Relaxed structures from a DFT study of the gas-phase reaction Al(CH3CH(CH3)O)(CH3)2 + SiH3NHSiH3 → Al(N(SiH3)2)(CH3)2 + CH3CH(CH3)OH; second reactant: a molecular model of an imide bridge, surface modeled: silicon nitride

They can include metastable forms and fragments. Learned potentials proposed many of the starting structures.

A free molecule (1 Al, 2 C, 12 H, 1 N and 2 Si atoms, singlet), relaxed in ωB97X-D3(BJ):
18
pbc="F F F"
Al 0.816 -0.392 0.199
C 0.934 -2.05 1.211
H 0.655 -1.891 2.268
H 1.955 -2.465 1.199
H 0.248 -2.821 0.823
C 2.348 0.586 -0.504
H 3.28 0.331 0.027
H 2.507 0.343 -1.569
H 2.215 1.679 -0.448
Si -0.897 1.723 -1.159
H -0.076 1.557 -2.389
H -0.425 2.953 -0.466
H -2.315 1.934 -1.562
N -0.798 0.325 -0.149
Si -2.274 -0.307 0.48
H -3.087 0.766 1.114
H -3.111 -0.932 -0.582
H -1.975 -1.339 1.506

The reactants' complex (1 Al, 5 C, 20 H, 1 N, 1 O and 2 Si atoms, singlet), relaxed in ωB97X-D3(BJ):
30
pbc="F F F"
Al 0.819 -0.131 0.027
C 1.172 1.313 1.321
H 0.286 1.9 1.618
H 1.578 0.875 2.25
H 1.934 2.027 0.962
C 2.323 -1.258 -0.552
H 2.071 -1.908 -1.409
H 3.24 -0.701 -0.814
H 2.601 -1.933 0.277
C -2.939 -1.481 0.852
H -3.356 -0.805 0.089
H -2.868 -2.489 0.414
H -3.637 -1.516 1.704
C -1.556 -1.002 1.284
H -1.666 0.012 1.724
C -0.948 -1.912 2.352
H 0.04 -1.535 2.664
H -1.588 -1.968 3.247
H -0.816 -2.928 1.948
O -0.718 -0.939 0.153
Si 1.723 1.299 -2.659
H 2.729 1.834 -1.72
H 2.201 0.101 -3.38
H 1.342 2.357 -3.632
N 0.288 0.852 -1.714
H -0.236 0.094 -2.15
Si -0.803 2.186 -1.282
H -1.664 1.813 -0.145
H 0.081 3.33 -0.961
H -1.633 2.514 -2.468
